Relaxed surfaces of ZnP2 (P41212)

Miller indices refer to the conventional cell with roughly a = 5.1 Å, c = 18.5 Å. A slab's termination, or an adsorbate's site, needn't be the most stable one. Unless it was free, the lattice is the bulk crystal's, which may come from another functional.

A (101) slab (48 P and 24 Zn atoms), relaxed in r2SCAN+rVV10:
72
Lattice="5.0379 0 0 0 19.0613 0 0 0 28.3478" pbc="T T F"
P 2.822 6.422 6.965
Zn 3.904 8.439 7.617
P 4.014 4.838 7.651
P 0.096 0.849 7.912
P 2.47 10.331 7.919
P 0.539 14.504 7.86
Zn 3.521 2.561 8.101
Zn 4.107 16.225 8.468
P 0.937 8.911 8.685
P 2.222 14.879 9.118
Zn 1.778 6.757 9.156
P 4.185 18.448 9.227
P 1.575 1.837 9.29
P 4.994 5.27 9.544
Zn 4.193 13.347 9.455
P 3.401 11.113 9.761
P 2.53 0.261 10.441
P 0.013 9.749 10.447
Zn 0.802 3.451 10.803
P 3.452 6.214 10.751
Zn 0.755 17.805 10.896
P 1.568 15.609 11.095
Zn 1.798 10.883 11.524
P 5.003 14.217 11.592
P 2.567 4.579 11.917
Zn 4.326 8.023 11.899
P 4.141 3.194 12.462
Zn 3.22 1.055 12.583
Zn 3.269 15.318 12.732
P 0.876 12.612 12.818
P 2.562 9.134 12.994
P 4.969 18.579 12.988
P 0.978 7.676 13.52
Zn 1.73 5.494 13.933
P 2.462 13.51 14.009
P 1.53 0.497 14.171
P 4.049 17.005 14.177
P 4.98 3.992 14.339
Zn 4.249 12.008 14.415
P 3.497 9.826 14.828
P 0.043 8.368 15.354
P 2.45 17.984 15.36
P 3.395 4.89 15.53
Zn 0.75 2.184 15.616
Zn 0.701 16.447 15.765
P 1.622 14.308 15.886
Zn 1.807 9.479 16.449
P 0.048 12.923 16.431
P 2.484 3.285 16.756
Zn 4.317 6.619 16.823
P 4.086 1.893 17.253
Zn 3.321 14.051 17.545
Zn 3.274 18.758 17.452
P 0.933 11.288 17.596
P 2.532 7.753 17.901
P 0.011 17.24 17.907
P 0.882 6.389 18.587
P 2.475 12.232 18.804
Zn 1.674 4.155 18.893
P 4.094 15.665 19.058
P 1.666 18.116 19.121
P 4.74 2.623 19.23
Zn 4.297 10.745 19.191
P 3.456 8.591 19.663
Zn 1.588 1.277 19.88
Zn 1.002 14.941 20.247
P 4.989 7.171 20.429
P 2.615 16.653 20.436
P 3.058 2.997 20.487
Zn 1.385 9.063 20.731
P 1.495 12.664 20.697
P 0.303 11.08 21.383

A (111) slab (48 P and 24 Zn atoms), relaxed in r2SCAN+rVV10:
72
Lattice="7.1246 0 0 3.5623 18.7254 0 0 0 24.1975" pbc="T T F"
P 3.229 12.469 7.32
P 1.935 9.116 7.419
P 3.572 5.563 7.451
P 5.354 6.742 7.531
P 7.069 5.662 7.646
Zn 8.029 12.388 7.684
P 7.297 10.261 8.031
P 0.381 1.551 8.077
P 3.475 10.349 8.331
Zn 1.835 6.932 8.385
Zn 5.423 8.97 8.417
Zn 2.506 2.127 8.688
Zn 6.52 3.585 8.747
P 4.044 3.887 8.787
P 3.557 14.072 8.81
P 7.159 14.213 8.926
Zn 5.301 15.624 8.969
Zn 8.912 17.558 9.437
P 8.941 15.255 9.582
P 3.453 0.14 9.821
P 7.12 0.266 9.816
P 5.257 17.604 10.19
Zn 7.802 10.85 10.271
P 3.041 10.867 10.405
P 1.765 5.991 10.647
Zn 4.305 12.797 10.649
P 6.642 12.867 10.64
P 3.487 4.676 10.798
P 7.126 4.669 10.837
P 5.381 8.14 10.78
Zn 5.298 5.928 11.618
P 3.639 9.134 11.603
P 7.129 9.154 11.701
P 3.988 1.058 11.798
Zn 6.39 1.252 11.849
Zn 8.95 15.265 12.006
Zn 1.824 7.741 12.19
Zn 2.829 3.029 12.349
P 7.552 3.221 12.4
P 7.132 13.851 12.496
P 3.641 13.873 12.594
Zn 5.297 17.077 12.579
P 5.383 14.866 13.418
P 7.125 18.336 13.361
P 10.611 18.329 13.4
Zn 4.303 10.208 13.548
P 6.641 10.139 13.556
P 8.889 17.014 13.55
P 3.043 12.139 13.793
Zn 7.803 12.155 13.924
P 5.259 5.401 14.008
P 3.56 4.014 14.382
P 7.017 4.14 14.378
P 1.815 7.751 14.614
Zn 1.789 5.448 14.761
Zn 5.3 7.382 15.228
P 7.157 8.793 15.27
P 0.481 0.393 15.411
P 3.555 8.933 15.388
Zn 2.957 0.695 15.451
Zn 6.067 2.153 15.51
Zn 5.424 14.035 15.78
Zn 8.957 16.073 15.813
P 3.476 12.657 15.867
P 3.943 2.729 16.12
P 7.298 12.743 16.164
Zn 8.03 10.616 16.512
P 7.068 17.344 16.553
P 5.353 16.264 16.668
P 3.571 17.441 16.747
P 9.059 13.889 16.777
P 3.23 10.536 16.878

A (103) slab (48 P and 24 Zn atoms), relaxed in r2SCAN+rVV10:
72
Lattice="5.0379 0 0 0 23.7986 0 0 0 25.4468" pbc="T T F"
P 4.89 2.19 6.706
Zn 1.543 3.539 7.621
P 5.018 19.079 7.62
Zn 0.69 0.321 7.704
P 1.041 5.814 7.682
P 2.802 7.164 7.744
P 3.969 17.232 8.114
Zn 1.719 9.052 8.225
P 3.526 2.468 8.393
Zn 3.422 20.552 8.435
P 5.01 12.618 8.738
P 4.16 22.755 8.824
P 2.647 0.501 8.911
P 1.481 19.529 9.247
P 1.388 14.032 9.251
P 0.751 10.669 9.446
Zn 0.581 16.201 9.41
P 0.214 5.701 9.685
P 2.438 17.63 9.699
P 3.579 7.164 9.812
Zn 4.398 3.564 10.27
Zn 3.182 13.067 10.346
Zn 4.193 9.28 10.553
P 2.446 10.87 10.789
P 0.002 22.705 10.863
Zn 1.795 0.451 11.122
Zn 1.9 6.249 11.236
Zn 0.799 20.513 11.237
P 1.041 2.585 11.67
P 2.669 4.082 11.803
P 4.972 15.936 11.754
Zn 3.205 17.542 11.912
P 4.104 14.02 12.273
P 3.473 23.052 12.326
P 4.13 19.567 12.62
P 0.047 9.282 12.734
P 2.566 21.07 12.713
P 1.611 10.785 12.826
P 0.954 7.3 13.121
P 1.585 16.332 13.173
Zn 0.686 12.809 13.535
P 0.15 2.471 13.644
P 2.453 14.415 13.692
P 3.56 3.967 13.777
Zn 4.419 0.304 14.211
Zn 3.318 9.839 14.209
Zn 4.314 6.101 14.325
P 2.52 7.647 14.584
P 4.965 19.481 14.658
Zn 1.674 21.071 14.894
Zn 0.663 17.284 15.101
Zn 1.879 2.989 15.177
P 1.06 23.188 15.635
P 4.957 12.722 15.748
P 2.733 0.852 15.762
Zn 3.1 14.151 16.036
P 3.269 19.682 16.001
P 4 10.822 16.199
P 3.907 16.32 16.195
P 0.128 6.052 16.536
P 1.642 7.597 16.623
P 2.491 17.734 16.709
Zn 0.903 9.799 17.012
P 1.007 4.085 17.053
Zn 4.238 21.299 17.222
P 1.451 13.119 17.333
Zn 3.209 6.232 17.743
P 0.283 23.188 17.703
P 3.559 0.738 17.765
Zn 4.061 3.014 17.825
P 2.499 11.273 17.827
P 2.371 4.363 18.741

A (115) slab (80 P and 40 Zn atoms), relaxed in r2SCAN+rVV10:
120
Lattice="7.1246 0 0 3.5623 25.597 0 0 0 26.2546" pbc="T T F"
P 6.828 9.329 6.661
P 3.568 9.222 7.046
P 5.308 13.683 7.228
P 4.198 17.017 7.317
P 7.273 14.633 7.443
P 2.99 7.196 7.478
Zn 7.775 7.48 7.601
Zn 6.482 16.832 7.622
P 5.482 0.282 7.724
Zn 1.522 10.246 7.716
P 3.802 15.066 7.824
P 5.325 9.665 8.246
P 7.071 20.519 8.203
P 3.485 20.698 8.192
P 3.204 2.965 8.265
Zn 8.858 23.71 8.331
Zn 2.915 18.452 8.647
Zn 5.234 11.922 8.784
P 7.645 18.498 8.757
P 3.79 0.973 8.944
P 8.829 21.55 8.995
Zn 5.559 25.137 8.959
P 7.174 0.811 9.053
Zn 1.072 2.992 9.061
P 3.563 6.675 9.523
P 7.144 6.666 9.692
P 7.519 14.513 9.66
Zn 5.269 21.028 9.668
Zn 4.204 4.386 9.788
P 1.675 11.196 9.815
P 6.657 4.527 9.946
Zn 2.7 14.622 9.92
Zn 5.321 8.142 10.066
P 3.431 12.386 10.237
P 7.04 12.464 10.215
P 5.454 23.287 10.377
P 1.819 7.164 10.811
P 3.539 18.122 10.928
P 7.055 18.134 10.878
P 6.73 0.395 11.148
Zn 4.346 0.539 11.214
Zn 6.363 15.883 11.171
Zn 8.963 22.383 11.2
P 3.981 16.031 11.309
Zn 1.684 9.419 11.412
P 5.322 19.348 11.385
P 3.684 23.862 11.516
P 7.187 23.892 11.629
P 7.155 4.175 12.041
P 3.654 4.16 12.102
P 5.242 8.731 12.324
Zn 8.844 18.612 12.349
P 3.968 12.042 12.354
Zn 6.342 12.158 12.449
Zn 0.763 1.954 12.461
P 3.151 2.048 12.539
Zn 1.847 5.601 12.613
P 6.989 9.916 12.833
P 3.491 9.979 12.827
P 8.957 20.86 12.992
P 5.394 4.71 13.263
P 7.054 15.592 13.427
P 3.427 15.654 13.422
Zn 5.409 19.969 13.641
P 6.713 23.523 13.716
Zn 2.78 13.412 13.806
Zn 4.325 23.617 13.793
Zn 5.282 6.958 13.905
P 7.53 13.528 13.901
P 8.804 16.84 13.931
P 3.592 21.396 14.213
P 7.216 21.41 14.152
P 3.624 1.679 14.626
P 7.246 1.708 14.738
Zn 5.246 16.152 14.843
P 1.759 6.223 14.87
P 7.544 9.539 14.945
Zn 7.909 25.032 15.04
Zn 5.401 3.188 15.055
Zn 2.801 9.687 15.084
P 10.293 25.175 15.107
P 7.101 7.448 15.326
P 3.493 7.437 15.377
P 5.382 18.407 15.443
P 1.892 2.283 15.877
P 3.477 13.106 16.04
P 6.993 13.184 16.017
Zn 8.884 17.429 16.188
Zn 6.262 10.948 16.335
P 3.095 21.043 16.309
P 5.237 14.374 16.44
Zn 7.766 21.184 16.467
Zn 1.707 4.543 16.587
P 3.956 11.057 16.594
P 3.582 18.905 16.562
P 7.126 18.896 16.732
Zn 4.634 22.578 17.194
P 3.611 24.759 17.201
Zn 1.997 0.433 17.296
P 5.266 4.021 17.26
P 7.352 24.597 17.311
P 4.083 7.072 17.497
Zn 8.797 13.648 17.47
Zn 6.477 7.118 17.608
Zn 5.296 1.86 17.924
P 8.887 15.905 18.009
P 6.766 22.605 17.989
P 7.048 4.872 18.062
P 3.508 5.052 18.052
P 7.364 10.504 18.431
Zn 5.084 15.324 18.539
P 9.045 25.288 18.531
Zn 2.919 8.739 18.632
Zn 4.213 18.09 18.654
P 3.711 10.937 18.812
P 6.553 18.374 18.776
P 7.761 8.553 18.938
P 1.745 11.887 19.026
P 7.131 16.349 19.209
P 3.266 16.241 19.594

A (104) slab (64 P and 32 Zn atoms), relaxed in r2SCAN+rVV10:
96
Lattice="5.0379 0 0 0 27.277 0 0 0 25.9196" pbc="T T F"
P 4.746 0.964 6.774
P 0.206 7.938 6.798
P 5.008 21.304 6.82
P 0.981 12.609 7.123
P 0.101 14.596 7.102
P 3.975 19.4 7.053
Zn 4.507 5.89 7.52
P 1.442 16.061 7.577
Zn 0.617 26.284 7.554
P 3.815 9.162 7.662
Zn 3.392 22.626 7.82
Zn 1.437 2.045 7.881
Zn 4.357 11.333 8.182
Zn 0.584 18.144 8.168
P 0.994 4.326 8.412
Zn 1.904 8.174 8.521
Zn 3.223 14.961 8.538
P 1.466 21.501 8.498
P 4.103 24.768 8.493
P 3.447 1.017 8.561
P 2.524 12.715 8.641
P 2.432 19.559 8.657
P 2.539 5.861 8.771
P 2.575 26.274 8.797
P 0.077 4.031 10.368
P 0.07 10.935 10.413
P 4.953 17.639 10.426
P 0.925 8.908 10.54
P 4.991 24.408 10.5
Zn 4.313 1.801 10.576
P 4.094 15.662 10.606
Zn 0.784 22.178 10.62
P 3.495 5.525 10.69
P 1.657 12.395 10.656
Zn 3.193 19.175 10.856
Zn 1.73 25.904 10.98
Zn 4.269 7.567 11.553
Zn 0.728 14.307 11.632
P 0.969 0.669 11.826
Zn 1.815 4.372 11.945
Zn 3.307 11.258 11.92
P 1.547 17.812 11.901
P 4.129 21.063 11.885
P 2.492 9.038 12.04
P 3.418 24.557 11.988
P 2.459 15.848 12.089
P 2.588 2.144 12.151
P 2.553 22.53 12.17
P 0.034 7.207 13.749
P 0.069 0.317 13.769
P 4.978 13.89 13.831
P 0.899 5.181 13.932
P 5.011 20.699 13.88
P 1.61 8.674 14.035
P 4.066 11.926 14.018
Zn 0.788 18.479 13.999
Zn 4.334 25.366 13.975
P 3.488 1.792 14.094
Zn 3.247 15.431 14.288
Zn 1.75 22.171 14.366
Zn 4.249 3.834 14.94
Zn 0.674 10.563 15.064
P 0.976 24.212 15.23
Zn 1.794 0.66 15.344
Zn 3.303 7.56 15.3
P 1.575 14.076 15.313
P 4.176 17.342 15.263
P 2.472 5.329 15.419
P 3.444 20.829 15.38
P 2.434 12.098 15.494
P 2.589 18.803 15.506
P 2.596 25.707 15.552
P 0.056 3.463 17.123
P 0.02 23.877 17.149
P 4.951 10.178 17.263
P 0.005 17.023 17.279
P 0.928 1.443 17.359
P 1.584 4.97 17.427
P 3.985 8.236 17.421
Zn 0.704 14.777 17.381
Zn 4.423 21.564 17.398
P 3.513 25.411 17.508
Zn 1.838 18.405 17.738
Zn 3.102 11.594 17.752
Zn 3.956 0.416 18.039
Zn 0.873 7.112 18.1
P 3.961 13.677 18.342
P 1.296 20.576 18.258
Zn 3.136 3.454 18.366
Zn 1.988 23.847 18.4
P 2.62 15.141 18.817
P 3.5 17.129 18.797
P 1.456 10.338 18.866
P 2.227 1.497 19.146
P 2.489 8.434 19.1
P 2.725 21.799 19.121

A (215) slab (96 P and 48 Zn atoms), relaxed in r2SCAN+rVV10 with the first 53 atoms held:
144
Lattice="11.2651 0 0 0 21.5604 0 0 0 26.2323" pbc="T T F"
P 3.444 4.458 11.171
Zn 8.889 11.506 11.223
P 8.911 15.315 11.221
Zn 0.965 13.743 11.31
P 6.39 19.444 11.525
Zn 8.047 3.148 11.612
Zn 10.409 17.114 11.578
Zn 2.639 19.31 11.599
Zn 4.629 1.032 11.723
P 2.176 10.149 11.662
P 2.897 16.988 11.665
P 7.891 21.049 11.783
P 10.308 3.673 12.176
P 6.86 5.117 12.172
P 0.369 9.076 12.197
Zn 0.856 6.793 12.328
Zn 4.12 8.949 12.283
P 1.062 15.908 12.263
P 6.891 1.295 12.444
P 8.368 6.659 12.401
P 5.463 14.656 12.507
P 5.627 10.752 12.571
P 2.121 12.16 12.582
P 0.077 0.025 12.733
P 10.203 5.635 13.092
Zn 4.383 12.683 13.144
P 4.405 16.492 13.142
Zn 7.724 14.92 13.231
P 1.884 20.622 13.446
Zn 3.541 4.325 13.533
Zn 5.903 18.291 13.499
Zn 9.398 20.487 13.52
Zn 0.123 2.209 13.644
P 8.935 11.326 13.583
P 9.656 18.165 13.586
P 3.385 0.666 13.704
P 5.802 4.85 14.097
P 2.354 6.295 14.093
P 7.128 10.253 14.118
Zn 7.616 7.971 14.249
Zn 10.879 10.127 14.204
P 7.821 17.085 14.184
P 3.862 7.836 14.322
P 2.385 2.472 14.365
P 0.957 15.833 14.428
P 1.121 11.929 14.492
P 8.88 13.337 14.503
P 6.836 1.202 14.654
P 5.697 6.812 15.013
Zn 11.142 13.86 15.065
P 11.164 17.669 15.063
Zn 3.218 16.097 15.152
P 8.643 0.238 15.367
P 2.185 18.018 6.946
P 11.238 7.698 7.747
P 0.63 14.525 7.742
P 3.911 17.227 7.809
P 5.513 18.571 8.119
Zn 2.46 19.953 8.118
Zn 5.787 0.96 8.179
P 8.044 1.324 8.243
P 4.463 2.892 8.165
Zn 10.41 11.582 8.172
Zn 0.629 16.773 8.22
P 9.924 13.744 8.369
P 6.044 4.334 8.526
P 3.685 8.382 8.476
P 9.602 6.781 8.614
P 3.233 12.253 8.552
P 4.655 20.525 8.576
P 9.072 19.227 8.676
Zn 2.019 6.915 8.803
P 0.062 9.642 8.789
Zn 9.648 4.556 8.901
P 7.806 3.217 9.185
Zn 2.395 10.191 9.276
P 2.125 13.973 9.255
P 6.673 9.005 9.587
P 10.756 18.312 9.626
Zn 3.627 15.729 9.695
P 7.463 15.764 9.672
Zn 7.266 18.09 9.71
Zn 9.032 21.343 9.706
Zn 5.159 12.491 9.757
P 1.044 19.843 9.922
Zn 1.427 1.881 10.167
P 3.636 2.518 10.214
P 0.139 3.851 10.242
P 4.888 7.936 10.267
P 5.648 14.737 10.34
Zn 5.367 5.659 10.39
Zn 8.566 7.879 10.396
P 0.042 0.095 10.516
P 1.59 5.434 10.504
P 10.176 9.587 10.634
P 6.648 10.927 10.649
P 9.976 13.488 10.567
P 4.588 20.426 10.803
Zn 4.937 0.023 15.342
Zn 7.147 3.442 15.447
Zn 1.424 19.432 15.449
Zn 10.223 5.434 15.478
P 4.394 12.508 15.478
P 5.197 19.298 15.536
P 10.097 1.887 15.618
P 1.222 6.104 16.015
P 9.117 7.444 16.027
P 2.623 11.366 16.015
Zn 6.354 11.407 16.1
P 3.333 18.251 16.147
P 10.699 8.943 16.179
Zn 3.071 9.062 16.256
P 7.911 13.112 16.443
P 7.707 17.065 16.375
P 9.183 3.629 16.523
P 4.295 14.49 16.459
Zn 6.584 15.052 16.507
P 2.321 2.36 16.595
Zn 0.481 0.923 16.93
Zn 2.699 4.657 16.951
Zn 8.425 20.21 16.998
P 4.223 1.444 17.13
P 1.163 7.956 17.142
P 6.592 18.821 17.132
Zn 9.998 17.345 17.173
Zn 6.134 6.657 17.444
P 11.105 13.814 17.452
P 0.606 20.295 17.527
Zn 9.64 10.503 17.563
P 4.866 4.723 17.714
Zn 1.919 12.832 17.704
P 5.77 2.879 17.751
P 4.747 8.523 17.825
P 6.226 9.922 17.91
P 8.344 7.096 18.069
P 9.315 12.739 18.095
P 3.306 18.129 18.316
P 10.071 19.418 18.33
P 11.167 15.742 18.415
Zn 2.187 16.09 18.406
P 3.576 14.212 18.483
Zn 3.403 21.405 18.482
P 8.056 9.186 18.7
P 2.06 19.759 19.125

A (113) slab (64 P and 32 Zn atoms), relaxed in r2SCAN+rVV10 with the first 36 atoms held:
96
Lattice="7.1246 0 0 3.5623 21.2641 0 0 0 25.9168" pbc="T T F"
P 8.846 18.402 10.797
P 3.468 19.672 10.989
P 7.088 19.734 10.96
Zn 2.818 2.062 11.167
P 0.435 2.195 11.242
Zn 5.282 4.977 11.591
P 5.403 7.312 11.585
P 3.127 10.058 11.693
P 3.599 13.937 11.71
Zn 7.869 10.189 11.771
P 7.219 13.942 11.779
Zn 5.405 15.462 11.845
Zn 1.842 6.587 12.527
P 3.656 8.107 12.593
Zn 4.306 11.86 12.601
P 7.162 8.112 12.662
P 6.69 11.992 12.679
P 8.966 14.737 12.787
Zn 8.845 17.072 12.781
P 3.997 19.855 13.129
Zn 6.381 19.987 13.205
P 3.525 2.315 13.412
P 7.031 2.377 13.383
P 5.284 3.648 13.575
P 5.284 16.611 13.877
P 3.525 17.944 14.039
P 7.031 17.881 14.069
Zn 6.381 0.272 14.247
P 3.997 0.404 14.322
Zn 1.72 3.187 14.671
P 1.841 5.521 14.664
P 6.69 8.267 14.773
P 7.162 12.146 14.79
Zn 4.306 8.399 14.851
P 3.656 12.152 14.858
Zn 8.967 13.672 14.924
P 0.583 2.149 7.044
P 3.547 5.917 7.301
Zn 2.857 2.11 7.432
P 7.039 5.949 7.489
P 5.334 7.031 7.689
P 5.335 20.2 7.818
P 7.275 21.225 7.79
P 0.231 0.382 8.039
Zn 6.413 3.766 8.081
P 4.044 3.97 8.151
P 1.893 9.231 8.364
P 7.023 15.765 8.433
P 3.736 15.701 8.547
Zn 1.774 6.907 8.594
P 6.723 11.896 8.658
Zn 8.912 16.882 9.078
Zn 4.512 12.042 9.19
Zn 7.838 13.788 9.432
Zn 5.449 8.547 9.497
P 7.297 9.997 9.469
P 3.57 9.935 9.571
P 3.125 13.851 9.573
P 5.423 16.492 9.721
Zn 5.29 18.816 9.733
P 3.965 0.363 9.979
Zn 6.277 0.503 10.198
P 3.487 4.143 10.298
P 7.102 4.119 10.347
P 1.755 5.432 10.505
Zn 5.388 4.852 15.583
P 7.231 6.323 15.7
Zn 7.88 10.045 15.707
P 3.575 6.34 15.763
P 3.138 10.196 15.767
P 5.409 13.013 15.838
Zn 5.235 15.377 15.949
P 7.581 18.035 16.225
Zn 9.998 18.212 16.352
P 7.139 0.471 16.514
P 3.468 0.562 16.485
P 1.721 1.837 16.613
P 8.847 15.067 16.794
Zn 6.114 19.666 16.921
Zn 5.319 1.727 17.246
P 3.482 16.13 17.319
P 7.047 16.199 17.256
P 3.941 19.911 17.577
Zn 5.534 11.561 17.665
P 5.402 3.934 17.79
P 3.098 6.488 17.895
P 3.585 10.318 17.897
Zn 8.866 13.103 17.936
Zn 7.785 6.64 18.016
P 7.329 10.166 18.022
Zn 1.693 3.502 18.208
Zn 4.627 8.18 18.381
P 3.621 4.584 18.877
P 1.887 11.147 19.05
P 7.008 4.577 19.066
P 6.757 8.404 19.163

A (113) slab (64 P and 32 Zn atoms), relaxed in r2SCAN+rVV10 with the first 36 atoms held:
96
Lattice="7.1246 0 0 3.5623 21.2641 0 0 0 25.9168" pbc="T T F"
P 8.846 18.402 10.797
P 3.468 19.672 10.989
P 7.088 19.734 10.96
Zn 2.818 2.062 11.167
P 0.435 2.195 11.242
Zn 5.282 4.977 11.591
P 5.403 7.312 11.585
P 3.127 10.058 11.693
P 3.599 13.937 11.71
Zn 7.869 10.189 11.771
P 7.219 13.942 11.779
Zn 5.405 15.462 11.845
Zn 1.842 6.587 12.527
P 3.656 8.107 12.593
Zn 4.306 11.86 12.601
P 7.162 8.112 12.662
P 6.69 11.992 12.679
P 8.966 14.737 12.787
Zn 8.845 17.072 12.781
P 3.997 19.855 13.129
Zn 6.381 19.987 13.205
P 3.525 2.315 13.412
P 7.031 2.377 13.383
P 5.284 3.648 13.575
P 5.284 16.611 13.877
P 3.525 17.944 14.039
P 7.031 17.881 14.069
Zn 6.381 0.272 14.247
P 3.997 0.404 14.322
Zn 1.72 3.187 14.671
P 1.841 5.521 14.664
P 6.69 8.267 14.773
P 7.162 12.146 14.79
Zn 4.306 8.399 14.851
P 3.656 12.152 14.858
Zn 8.967 13.672 14.924
P 0.579 2.147 7.043
P 3.548 5.928 7.307
Zn 2.851 2.115 7.438
P 7.042 5.949 7.475
P 5.34 7.033 7.696
P 5.334 20.203 7.825
P 7.273 21.229 7.789
P 0.224 0.379 8.037
Zn 6.412 3.768 8.079
P 4.042 3.976 8.149
P 1.88 9.239 8.372
P 7.018 15.729 8.445
P 6.704 11.879 8.532
P 3.705 15.696 8.537
Zn 1.769 6.907 8.592
Zn 4.509 12.042 9.138
Zn 8.898 16.837 9.126
Zn 7.825 13.717 9.443
Zn 5.457 8.558 9.498
P 7.288 10.031 9.477
P 3.566 9.931 9.569
P 3.118 13.847 9.57
P 5.413 16.47 9.69
Zn 5.29 18.808 9.738
P 3.963 0.362 9.978
Zn 6.277 0.504 10.199
P 3.487 4.143 10.297
P 7.101 4.119 10.345
P 1.753 5.432 10.505
Zn 5.385 4.843 15.595
P 7.227 6.323 15.696
Zn 7.878 10.05 15.7
P 3.573 6.337 15.768
P 3.138 10.198 15.769
P 5.41 13.013 15.838
Zn 5.238 15.376 15.949
P 7.583 18.031 16.225
Zn 10.001 18.209 16.354
P 7.136 0.465 16.51
P 3.468 0.562 16.484
P 1.719 1.833 16.61
P 8.844 15.055 16.803
Zn 6.116 19.663 16.919
Zn 5.323 1.721 17.254
P 3.481 16.126 17.312
P 7.046 16.199 17.259
P 3.945 19.906 17.578
Zn 5.523 11.564 17.666
P 5.407 3.926 17.804
P 3.091 6.464 17.901
P 3.574 10.321 17.902
Zn 7.786 6.605 18.019
P 7.314 10.163 18.013
Zn 8.842 13.101 17.956
Zn 1.706 3.491 18.208
Zn 4.588 8.18 18.376
P 3.625 4.57 18.894
P 7.021 4.562 19.072
P 6.733 8.385 19.119
P 1.867 11.133 19.055

A (115) slab (80 P and 40 Zn atoms), relaxed in r2SCAN+rVV10:
120
Lattice="7.1246 0 0 3.5623 25.597 0 0 0 28.2383" pbc="T T F"
P 5.423 5.304 7.433
P 7.023 0.088 7.898
Zn 5.248 3.135 8.015
P 7.007 25.504 8.009
P 3.146 7.957 8.078
P 7.383 23.392 8.347
Zn 9.686 23.666 8.592
P 5.234 0.975 8.663
Zn 1.942 4.524 8.674
P 3.737 5.957 8.684
P 7.124 5.801 8.761
Zn 8.117 7.992 8.824
P 7.236 11.648 9.153
P 3.481 11.68 9.177
Zn 1.633 0.403 9.453
Zn 4.204 9.43 9.526
P 7.729 19.467 9.515
P 8.867 16.131 9.567
P 6.645 9.587 9.677
P 3.706 17.094 9.721
Zn 2.873 19.28 9.882
P 1.847 2.676 10.104
Zn 5.353 12.617 10.098
P 7.348 17.517 10.084
P 1.816 12.103 10.47
P 7.042 23.124 10.541
P 3.562 22.983 10.592
Zn 5.386 1.781 10.894
P 6.696 5.393 10.861
Zn 6.484 20.861 10.916
Zn 4.312 5.524 10.952
P 4.089 20.921 11.02
Zn 8.828 14.342 11.129
P 5.285 24.262 11.11
P 7.213 3.268 11.246
P 3.592 3.267 11.341
P 3.635 9.156 11.848
P 7.118 9.18 11.778
P 3.967 16.982 11.938
Zn 8.854 23.547 12.005
P 5.27 13.709 12.104
Zn 7.858 6.961 12.17
Zn 6.273 17.085 12.196
P 3.119 7.046 12.266
Zn 1.808 10.6 12.327
P 3.503 14.941 12.541
P 7.027 14.874 12.574
P 5.411 0.207 12.654
P 5.369 9.661 13.046
P 3.494 20.592 13.137
P 7.105 20.584 13.18
P 3.132 2.87 13.427
Zn 2.815 18.338 13.443
Zn 5.393 24.874 13.363
Zn 0.741 2.978 13.518
P 7.565 18.5 13.548
Zn 5.284 11.912 13.649
P 8.885 21.806 13.642
P 3.65 0.741 13.806
P 7.165 0.746 13.889
P 3.603 6.664 14.35
P 7.213 6.669 14.433
P 1.76 11.201 14.597
Zn 5.284 21.095 14.589
Zn 4.303 4.432 14.72
P 7.565 14.507 14.69
P 6.694 4.541 14.811
Zn 2.815 14.669 14.795
Zn 5.393 8.133 14.876
P 3.494 12.415 15.101
P 7.105 12.422 15.059
P 5.369 23.346 15.192
P 1.849 7.203 15.585
P 3.503 18.066 15.697
P 7.027 18.133 15.664
Zn 8.932 22.407 15.911
P 6.681 0.364 15.972
Zn 6.273 15.921 16.042
Zn 4.295 0.449 16.069
P 5.27 19.298 16.134
Zn 1.729 9.46 16.234
P 3.967 16.025 16.3
P 3.635 23.851 16.391
P 7.118 23.827 16.46
P 7.154 4.143 16.897
P 3.651 4.142 16.992
P 5.285 8.745 17.128
Zn 8.828 18.664 17.109
P 4.089 12.086 17.218
Zn 0.749 1.886 17.286
Zn 1.824 5.629 17.344
Zn 6.484 12.146 17.322
P 3.133 2.017 17.377
P 3.562 10.024 17.646
P 7.042 9.883 17.698
P 8.94 20.903 17.768
P 5.409 4.734 18.134
Zn 5.354 20.389 18.14
P 7.348 15.49 18.154
Zn 2.873 13.727 18.356
P 3.706 15.913 18.517
P 6.645 23.42 18.561
P 7.729 13.54 18.723
P 8.866 16.876 18.672
Zn 4.203 23.577 18.713
Zn 5.195 7.007 18.785
P 3.482 21.327 19.059
P 7.236 21.359 19.086
Zn 8.117 25.015 19.414
P 3.562 1.609 19.477
P 7.299 1.453 19.554
Zn 5.505 2.887 19.565
P 1.672 6.435 19.576
Zn 2.561 9.341 19.646
P 7.383 9.615 19.891
Zn 1.686 4.275 20.223
P 7.006 7.503 20.229
P 10.271 25.051 20.16
P 3.46 7.322 20.34
P 1.861 2.106 20.806
